Relaxed structures from a DFT study of Si on Al's site at the threading edge (a-type) dislocation in AlN (P63mc)

They can include metastable forms and reference structures, such as a clean host or a free molecule. Learned potentials proposed many of the starting structures, and made any amorphous part.

The defect in the dipole's cell (Al339N340Si, charge +1), relaxed in r2SCAN:
680
Lattice="26.4386 0 -0.0002 1.6211 26.9622 -0.0001 0 0 9.9566" pbc="T T T"
Al 22.24 16.125 0.001
Al 21.06 19.082 0.044
Al 26.351 19.299 0
Al 18.104 19.384 0.007
Al 19.82 22.134 0.105
N 23.61 18.902 1.714
N 9.001 9.057 1.817
N 22.243 16.17 1.846
N 22.154 0.134 1.9
N 18.887 0.196 1.901
N 25.45 0.223 1.897
N 2.342 0.399 1.895
N 15.557 0.393 1.897
N 5.666 0.579 1.896
N 12.243 0.581 1.897
N 8.957 0.665 1.898
N 20.549 2.816 1.894
N 23.779 2.811 1.893
N 0.609 2.906 1.894
N 17.3 2.911 1.896
N 3.927 3.078 1.895
N 13.992 3.098 1.897
N 7.288 3.293 1.898
N 10.639 3.308 1.899
N 18.996 5.521 1.891
N 22.175 5.469 1.889
N 25.36 5.498 1.89
N 2.144 5.617 1.894
N 15.788 5.653 1.896
N 5.437 5.835 1.901
N 12.5 5.88 1.904
N 8.986 6.245 1.929
N 20.663 8.185 1.882
N 23.726 8.164 1.881
N 26.782 8.245 1.88
N 17.624 8.3 1.883
N 3.346 8.431 1.877
N 14.644 8.494 1.879
N 6.23 8.72 1.853
N 11.778 8.774 1.852
N 22.208 10.868 1.875
N 25.197 10.904 1.873
N 19.231 10.969 1.877
N 1.706 11.087 1.874
N 16.302 11.178 1.88
N 4.61 11.342 1.869
N 13.398 11.403 1.87
N 7.502 11.606 1.854
N 10.497 11.627 1.854
N 20.746 13.612 1.87
N 23.702 13.551 1.865
N 26.62 13.738 1.87
N 17.852 13.872 1.883
N 3.082 13.995 1.874
N 14.932 14.071 1.877
N 6.006 14.218 1.868
N 9.001 14.305 1.865
N 11.998 14.252 1.869
N 25.118 16.353 1.858
N 19.405 16.561 1.892
N 1.554 16.653 1.878
N 16.469 16.749 1.883
N 4.492 16.859 1.874
N 13.514 16.906 1.877
N 7.488 16.971 1.873
N 10.51 16.986 1.874
N 21.071 19.205 1.893
N 26.371 19.296 1.874
N 18.101 19.405 1.886
N 2.883 19.489 1.875
N 5.915 19.616 1.878
N 12.057 19.649 1.881
N 15.103 19.554 1.885
N 8.985 19.67 1.879
N 24.042 21.736 1.908
N 20.021 21.976 1.873
N 27.38 22.021 1.895
N 16.871 22.143 1.895
N 4.174 22.193 1.889
N 7.369 22.299 1.887
N 10.542 22.327 1.888
N 13.705 22.274 1.89
N 22.119 24.401 1.912
N 25.475 24.483 1.903
N 2.392 24.694 1.895
N 18.729 24.667 1.901
N 15.431 24.844 1.897
N 5.69 24.863 1.893
N 8.946 24.961 1.893
N 12.181 24.955 1.894
Al 25.095 18.111 2.45
Al 22.65 20.46 2.427
Al 18.91 2.012 2.473
Al 22.16 1.951 2.473
Al 25.43 2.028 2.473
Al 2.302 2.193 2.474
Al 15.608 2.193 2.474
Al 5.638 2.381 2.474
Al 12.282 2.389 2.474
Al 8.964 2.479 2.474
Al 20.574 4.617 2.475
Al 23.772 4.612 2.474
Al 0.557 4.701 2.475
Al 17.365 4.713 2.476
Al 3.829 4.866 2.478
Al 14.101 4.89 2.478
Al 7.18 5.079 2.5
Al 10.74 5.105 2.494
Al 19.105 7.318 2.479
Al 22.188 7.263 2.478
Al 25.28 7.293 2.478
Al 1.914 7.407 2.48
Al 16.057 7.448 2.481
Al 4.918 7.601 2.482
Al 13.077 7.645 2.482
Al 7.758 7.91 2.485
Al 10.269 7.947 2.491
Al 23.713 9.949 2.478
Al 20.691 9.972 2.479
Al 26.725 10.034 2.477
Al 17.702 10.095 2.48
Al 3.243 10.226 2.475
Al 14.768 10.295 2.476
Al 6.145 10.497 2.47
Al 11.871 10.546 2.471
Al 9.005 10.755 2.468
Al 22.209 12.638 2.478
Al 19.231 12.75 2.481
Al 25.209 12.676 2.476
Al 1.708 12.875 2.474
Al 16.324 12.979 2.478
Al 4.614 13.129 2.472
Al 13.409 13.189 2.474
Al 7.525 13.356 2.474
Al 10.487 13.375 2.474
Al 23.725 15.295 2.483
Al 20.725 15.368 2.487
Al 26.642 15.512 2.477
Al 17.865 15.673 2.483
Al 3.091 15.785 2.475
Al 14.941 15.862 2.478
Al 6.022 15.991 2.475
Al 11.991 16.024 2.476
Al 9.003 16.073 2.475
Al 22.239 17.874 2.46
Al 1.481 18.445 2.479
Al 19.506 18.378 2.495
Al 16.551 18.54 2.482
Al 4.439 18.642 2.474
Al 13.551 18.689 2.477
Al 7.465 18.751 2.473
Al 10.514 18.766 2.474
Al 25.853 21.034 2.472
Al 18.424 21.181 2.464
Al 2.624 21.262 2.468
Al 15.246 21.339 2.474
Al 5.805 21.397 2.47
Al 12.106 21.434 2.473
Al 8.963 21.455 2.472
Al 23.831 23.566 2.468
Al 20.357 23.695 2.466
Al 27.217 23.805 2.471
Al 17.028 23.935 2.469
Al 4.085 23.979 2.47
Al 7.34 24.089 2.471
Al 10.559 24.119 2.472
Al 13.775 24.066 2.473
Al 22.132 26.25 2.472
Al 25.44 26.304 2.471
Al 2.338 26.487 2.472
Al 18.799 26.46 2.472
Al 15.481 26.643 2.472
Al 5.66 26.657 2.471
Al 8.947 26.762 2.472
Al 12.203 26.758 2.472
N 7.725 7.826 4.339
N 10.299 7.848 4.34
N 9.008 10.725 4.325
N 7.535 13.337 4.349
N 10.483 13.356 4.35
N 22.243 17.841 4.309
N 25.079 18.103 4.312
N 18.908 2.029 4.385
N 22.161 1.967 4.385
N 25.432 2.051 4.383
N 2.303 2.222 4.383
N 15.607 2.217 4.385
N 5.643 2.409 4.388
N 12.28 2.413 4.389
N 8.966 2.502 4.389
N 20.575 4.628 4.379
N 23.771 4.625 4.378
N 0.553 4.719 4.379
N 17.369 4.725 4.381
N 3.825 4.888 4.383
N 14.107 4.908 4.385
N 7.202 5.116 4.391
N 10.731 5.132 4.392
N 19.111 7.316 4.371
N 22.189 7.265 4.371
N 25.276 7.294 4.37
N 1.901 7.402 4.367
N 16.074 7.437 4.369
N 4.888 7.578 4.36
N 13.112 7.617 4.361
N 23.715 9.945 4.365
N 20.689 9.965 4.367
N 26.73 10.024 4.364
N 17.697 10.079 4.367
N 3.249 10.209 4.362
N 14.766 10.274 4.366
N 6.151 10.47 4.352
N 11.869 10.516 4.351
N 22.207 12.631 4.362
N 19.218 12.732 4.365
N 25.219 12.665 4.359
N 1.722 12.858 4.362
N 16.314 12.959 4.369
N 4.628 13.109 4.36
N 13.399 13.168 4.362
N 20.713 15.348 4.362
N 23.732 15.284 4.354
N 26.648 15.501 4.36
N 17.861 15.654 4.373
N 3.1 15.767 4.364
N 14.936 15.845 4.369
N 6.029 15.977 4.36
N 11.986 16.011 4.362
N 9.004 16.062 4.359
N 1.471 18.427 4.367
N 19.513 18.355 4.385
N 16.561 18.53 4.378
N 4.434 18.634 4.367
N 7.464 18.747 4.367
N 13.554 18.682 4.372
N 10.515 18.762 4.368
N 22.65 20.503 4.357
N 25.816 21.033 4.398
N 18.408 21.179 4.38
N 2.606 21.267 4.383
N 15.253 21.341 4.383
N 5.797 21.405 4.378
N 12.11 21.439 4.378
N 8.962 21.462 4.376
N 23.825 23.583 4.398
N 20.356 23.747 4.385
N 27.208 23.825 4.387
N 4.081 24 4.383
N 17.034 23.952 4.39
N 7.34 24.106 4.381
N 10.562 24.133 4.381
N 13.78 24.08 4.384
N 22.13 26.266 4.394
N 25.441 26.326 4.389
N 2.338 26.515 4.385
N 18.798 26.491 4.386
N 5.662 26.684 4.384
N 15.481 26.666 4.387
N 8.949 26.783 4.384
N 12.204 26.777 4.385
Al 5.428 5.844 4.938
Al 12.515 5.887 4.936
Al 8.993 6.301 4.859
Al 9.004 8.997 4.938
Al 23.581 18.907 4.94
Al 18.884 0.229 4.963
Al 22.157 0.164 4.962
Al 25.457 0.257 4.961
Al 2.347 0.432 4.961
Al 15.55 0.428 4.963
Al 5.669 0.606 4.96
Al 12.239 0.607 4.961
Al 8.957 0.686 4.959
Al 20.549 2.837 4.961
Al 23.782 2.834 4.961
Al 0.613 2.934 4.959
Al 17.298 2.936 4.96
Al 3.929 3.107 4.957
Al 13.991 3.124 4.958
Al 7.29 3.322 4.952
Al 10.638 3.333 4.952
Al 19 5.531 4.96
Al 22.176 5.479 4.961
Al 25.358 5.511 4.959
Al 2.137 5.63 4.955
Al 15.798 5.663 4.954
Al 20.663 8.18 4.964
Al 23.726 8.161 4.964
Al 26.782 8.239 4.963
Al 17.626 8.289 4.964
Al 3.343 8.416 4.962
Al 14.65 8.475 4.963
Al 6.235 8.686 4.952
Al 11.773 8.735 4.953
Al 19.221 10.949 4.968
Al 22.207 10.854 4.968
Al 25.206 10.889 4.966
Al 1.72 11.066 4.963
Al 16.29 11.154 4.965
Al 4.626 11.317 4.96
Al 13.385 11.377 4.962
Al 7.517 11.575 4.957
Al 10.488 11.596 4.958
Al 23.709 13.529 4.97
Al 20.734 13.585 4.973
Al 26.637 13.714 4.965
Al 17.835 13.843 4.967
Al 3.104 13.969 4.962
Al 14.915 14.046 4.966
Al 6.025 14.196 4.962
Al 11.985 14.23 4.963
Al 9.003 14.287 4.96
Al 22.239 16.151 4.968
Al 25.126 16.339 4.963
Al 19.392 16.524 4.972
Al 1.572 16.627 4.964
Al 16.458 16.727 4.973
Al 4.506 16.841 4.965
Al 13.504 16.888 4.968
Al 7.494 16.96 4.964
Al 10.507 16.974 4.965
Al 21.101 19.121 4.997
Al 26.356 19.269 4.966
Al 18.107 19.39 4.989
Al 2.879 19.479 4.971
Al 15.103 19.544 4.974
Al 5.914 19.612 4.967
Al 12.056 19.644 4.968
Al 8.984 19.669 4.966
Al 24.031 21.762 4.953
Al 27.375 22.038 4.966
Al 4.173 22.209 4.965
Al 16.853 22.163 4.976
Al 7.369 22.311 4.964
Al 10.541 22.337 4.965
Al 13.702 22.283 4.968
Al 22.122 24.442 4.97
Al 25.483 24.521 4.964
Al 2.395 24.725 4.964
Al 18.71 24.718 4.973
Al 5.693 24.888 4.963
Al 15.425 24.87 4.967
Al 8.948 24.981 4.962
Al 12.179 24.974 4.964
Al 19.869 22.108 5.079
N 6.23 8.719 6.832
N 11.778 8.774 6.831
N 9.001 9.057 6.795
N 4.61 11.342 6.847
N 13.398 11.403 6.848
N 7.502 11.606 6.832
N 10.497 11.627 6.832
N 23.702 13.551 6.844
N 6.007 14.218 6.846
N 9.001 14.305 6.844
N 11.998 14.252 6.847
N 22.242 16.177 6.829
N 25.123 16.362 6.847
N 23.624 18.916 6.791
N 22.154 0.135 6.878
N 18.887 0.197 6.879
N 25.45 0.223 6.876
N 2.342 0.399 6.873
N 15.556 0.395 6.875
N 5.666 0.579 6.874
N 12.243 0.582 6.876
N 8.957 0.665 6.876
N 20.549 2.816 6.872
N 23.779 2.811 6.872
N 0.61 2.906 6.872
N 17.3 2.911 6.875
N 3.927 3.078 6.873
N 13.992 3.098 6.875
N 7.288 3.293 6.876
N 10.639 3.308 6.877
N 18.996 5.522 6.87
N 22.175 5.469 6.867
N 25.36 5.498 6.868
N 2.144 5.617 6.872
N 15.788 5.653 6.875
N 5.437 5.835 6.88
N 12.5 5.88 6.882
N 8.986 6.245 6.907
N 20.663 8.185 6.861
N 23.726 8.164 6.859
N 26.782 8.245 6.859
N 17.624 8.3 6.861
N 3.346 8.431 6.855
N 14.644 8.494 6.857
N 22.208 10.868 6.853
N 25.197 10.904 6.851
N 19.231 10.969 6.856
N 1.706 11.086 6.853
N 16.302 11.178 6.858
N 20.747 13.611 6.85
N 26.62 13.738 6.851
N 17.852 13.872 6.861
N 3.083 13.994 6.852
N 14.931 14.071 6.855
N 19.403 16.561 6.867
N 1.559 16.651 6.853
N 16.468 16.749 6.861
N 4.494 16.858 6.852
N 13.513 16.906 6.856
N 7.489 16.971 6.851
N 10.51 16.986 6.852
N 21.078 19.212 6.882
N 26.38 19.289 6.854
N 18.098 19.408 6.868
N 2.888 19.49 6.857
N 5.917 19.616 6.857
N 12.057 19.649 6.86
N 15.102 19.554 6.863
N 8.985 19.67 6.858
N 24.036 21.743 6.88
N 20.012 21.982 6.859
N 27.381 22.021 6.869
N 16.868 22.145 6.874
N 4.175 22.194 6.867
N 7.369 22.299 6.865
N 10.542 22.327 6.866
N 13.704 22.274 6.868
N 22.117 24.403 6.892
N 25.475 24.484 6.884
N 2.392 24.694 6.873
N 18.727 24.671 6.88
N 15.431 24.844 6.875
N 5.69 24.863 6.871
N 8.946 24.961 6.871
N 12.181 24.956 6.872
Al 6.146 10.496 7.448
Al 11.871 10.546 7.45
Al 9.005 10.755 7.447
Al 23.726 15.298 7.45
Al 26.645 15.514 7.448
Al 22.255 17.884 7.423
Al 25.093 18.121 7.433
Al 22.712 20.428 7.411
Al 25.855 21.032 7.433
Al 18.422 21.184 7.438
Al 2.625 21.263 7.445
Al 5.805 21.398 7.448
Al 8.963 21.455 7.45
Al 23.829 23.566 7.446
Al 20.351 23.697 7.441
Al 27.218 23.805 7.447
Al 17.028 23.936 7.446
Al 4.085 23.979 7.449
Al 7.34 24.089 7.449
Al 22.132 26.251 7.45
Al 25.44 26.304 7.449
Al 18.798 26.463 7.448
Al 5.66 26.658 7.45
Al 8.947 26.762 7.45
Al 18.91 2.012 7.452
Al 22.16 1.951 7.451
Al 25.43 2.028 7.451
Al 2.302 2.193 7.452
Al 15.607 2.194 7.452
Al 5.638 2.381 7.452
Al 12.281 2.389 7.452
Al 8.964 2.479 7.452
Al 20.574 4.617 7.453
Al 23.772 4.612 7.453
Al 0.557 4.701 7.454
Al 17.365 4.713 7.454
Al 3.829 4.866 7.456
Al 14.101 4.891 7.456
Al 7.18 5.079 7.479
Al 10.739 5.105 7.472
Al 19.106 7.318 7.457
Al 22.188 7.263 7.456
Al 25.28 7.293 7.456
Al 1.914 7.407 7.458
Al 16.057 7.448 7.459
Al 4.918 7.6 7.46
Al 13.077 7.645 7.46
Al 7.758 7.909 7.463
Al 10.269 7.947 7.469
Al 23.714 9.949 7.456
Al 20.692 9.972 7.457
Al 26.725 10.034 7.456
Al 17.702 10.095 7.458
Al 3.244 10.226 7.453
Al 14.768 10.295 7.454
Al 22.209 12.638 7.455
Al 19.23 12.75 7.458
Al 25.209 12.676 7.454
Al 1.709 12.875 7.452
Al 16.324 12.979 7.455
Al 4.614 13.129 7.45
Al 13.408 13.189 7.453
Al 7.525 13.356 7.452
Al 10.488 13.375 7.453
Al 20.724 15.37 7.455
Al 17.865 15.673 7.458
Al 3.093 15.785 7.452
Al 14.94 15.862 7.456
Al 6.023 15.99 7.453
Al 11.99 16.024 7.454
Al 9.003 16.073 7.453
Al 1.486 18.442 7.45
Al 19.512 18.38 7.452
Al 16.551 18.54 7.459
Al 4.441 18.642 7.452
Al 13.551 18.689 7.455
Al 7.466 18.751 7.452
Al 10.515 18.766 7.453
Al 15.244 21.34 7.45
Al 12.105 21.435 7.451
Al 10.559 24.119 7.45
Al 13.775 24.066 7.451
Al 2.338 26.487 7.45
Al 15.481 26.644 7.45
Al 12.203 26.758 7.45
N 19.111 7.316 9.349
N 22.189 7.266 9.349
N 25.276 7.295 9.348
N 1.901 7.403 9.345
N 16.074 7.437 9.347
N 4.888 7.579 9.338
N 13.111 7.617 9.34
N 7.725 7.826 9.317
N 10.299 7.848 9.319
N 23.715 9.946 9.344
N 20.689 9.966 9.345
N 26.73 10.025 9.342
N 17.697 10.08 9.346
N 3.248 10.21 9.341
N 14.765 10.274 9.344
N 6.15 10.47 9.33
N 11.869 10.516 9.33
N 9.008 10.725 9.304
N 22.207 12.633 9.34
N 19.217 12.734 9.343
N 25.219 12.667 9.337
N 1.72 12.863 9.34
N 16.312 12.957 9.347
N 4.628 13.109 9.338
N 13.398 13.168 9.34
N 7.534 13.336 9.327
N 10.482 13.356 9.328
N 23.73 15.285 9.324
N 20.714 15.358 9.334
N 26.64 15.516 9.334
N 3.096 15.768 9.342
N 14.933 15.844 9.347
N 6.028 15.977 9.338
N 11.985 16.01 9.34
N 9.003 16.062 9.337
N 22.287 17.854 9.332
N 24.998 18.155 9.343
N 1.441 18.425 9.344
N 4.426 18.632 9.346
N 7.461 18.747 9.346
N 10.514 18.762 9.347
N 18.909 2.029 9.364
N 22.161 1.967 9.363
N 25.431 2.051 9.361
N 2.303 2.222 9.362
N 15.607 2.219 9.363
N 5.643 2.409 9.366
N 12.28 2.413 9.367
N 8.966 2.502 9.367
N 20.576 4.629 9.357
N 23.771 4.625 9.357
N 0.553 4.719 9.357
N 17.369 4.725 9.359
N 3.826 4.889 9.361
N 14.107 4.909 9.363
N 7.202 5.116 9.369
N 10.731 5.132 9.37
N 17.857 15.649 9.351
N 19.511 18.337 9.351
N 16.56 18.526 9.356
N 13.553 18.681 9.35
N 22.811 20.397 9.373
N 25.847 21.046 9.365
N 18.396 21.173 9.357
N 2.609 21.266 9.361
N 15.249 21.34 9.36
N 5.797 21.404 9.356
N 12.109 21.439 9.356
N 8.961 21.462 9.354
N 23.826 23.565 9.379
N 20.352 23.751 9.363
N 27.213 23.828 9.365
N 4.081 23.999 9.362
N 17.033 23.951 9.369
N 7.34 24.106 9.359
N 10.562 24.133 9.36
N 13.779 24.08 9.363
N 22.132 26.262 9.373
N 25.44 26.325 9.367
N 2.339 26.517 9.363
N 18.797 26.496 9.363
N 5.663 26.685 9.363
N 15.481 26.666 9.365
N 8.949 26.783 9.363
N 12.204 26.777 9.364
Al 8.993 6.301 9.837
Al 18.885 0.229 9.941
Al 22.157 0.164 9.94
Al 25.457 0.257 9.939
Al 2.348 0.433 9.94
Al 15.549 0.43 9.942
Al 5.669 0.606 9.938
Al 12.239 0.607 9.939
Al 8.957 0.686 9.937
Al 20.549 2.837 9.94
Al 23.782 2.834 9.939
Al 0.613 2.934 9.937
Al 17.298 2.936 9.938
Al 3.929 3.107 9.936
Al 13.99 3.124 9.936
Al 7.29 3.322 9.93
Al 10.638 3.333 9.93
Al 19 5.531 9.938
Al 22.176 5.479 9.939
Al 25.358 5.511 9.937
Al 2.137 5.63 9.933
Al 15.798 5.663 9.933
Al 5.428 5.844 9.916
Al 12.515 5.888 9.914
Al 20.663 8.18 9.943
Al 23.726 8.162 9.942
Al 26.782 8.239 9.941
Al 17.626 8.289 9.943
Al 3.343 8.417 9.94
Al 14.649 8.475 9.941
Al 6.235 8.686 9.931
Al 11.773 8.735 9.931
Al 9.003 8.997 9.917
Al 19.221 10.95 9.946
Al 22.206 10.854 9.946
Al 25.206 10.89 9.945
Al 1.719 11.068 9.942
Al 16.289 11.153 9.943
Al 4.626 11.317 9.938
Al 13.385 11.377 9.94
Al 7.517 11.575 9.936
Al 10.488 11.596 9.937
Al 23.709 13.527 9.948
Al 20.732 13.587 9.949
Al 26.636 13.719 9.942
Al 17.832 13.839 9.946
Al 3.105 13.97 9.941
Al 14.914 14.045 9.945
Al 6.025 14.195 9.94
Al 11.985 14.23 9.942
Al 9.003 14.287 9.939
Al 1.57 16.628 9.947
Al 4.505 16.839 9.944
Al 13.502 16.888 9.947
Al 7.493 16.959 9.942
Al 10.506 16.974 9.943
Si 23.543 18.866 9.929
Al 2.868 19.476 9.946
Al 5.91 19.611 9.945
Al 12.055 19.644 9.946
Al 8.983 19.668 9.944
Al 24.101 21.753 9.949
Al 27.389 22.046 9.944
Al 4.175 22.208 9.944
Al 7.369 22.311 9.943
Al 10.541 22.337 9.943
Al 13.7 22.283 9.947
Al 22.123 24.438 9.949
Al 25.486 24.522 9.941
Al 2.398 24.728 9.943
Al 5.694 24.888 9.941
Al 15.423 24.87 9.945
Al 8.948 24.981 9.941
Al 12.178 24.974 9.942
Al 25.117 16.327 9.95
Al 19.381 16.511 9.955
Al 16.454 16.724 9.951
Al 15.101 19.542 9.952
Al 16.843 22.161 9.955
Al 18.705 24.727 9.952
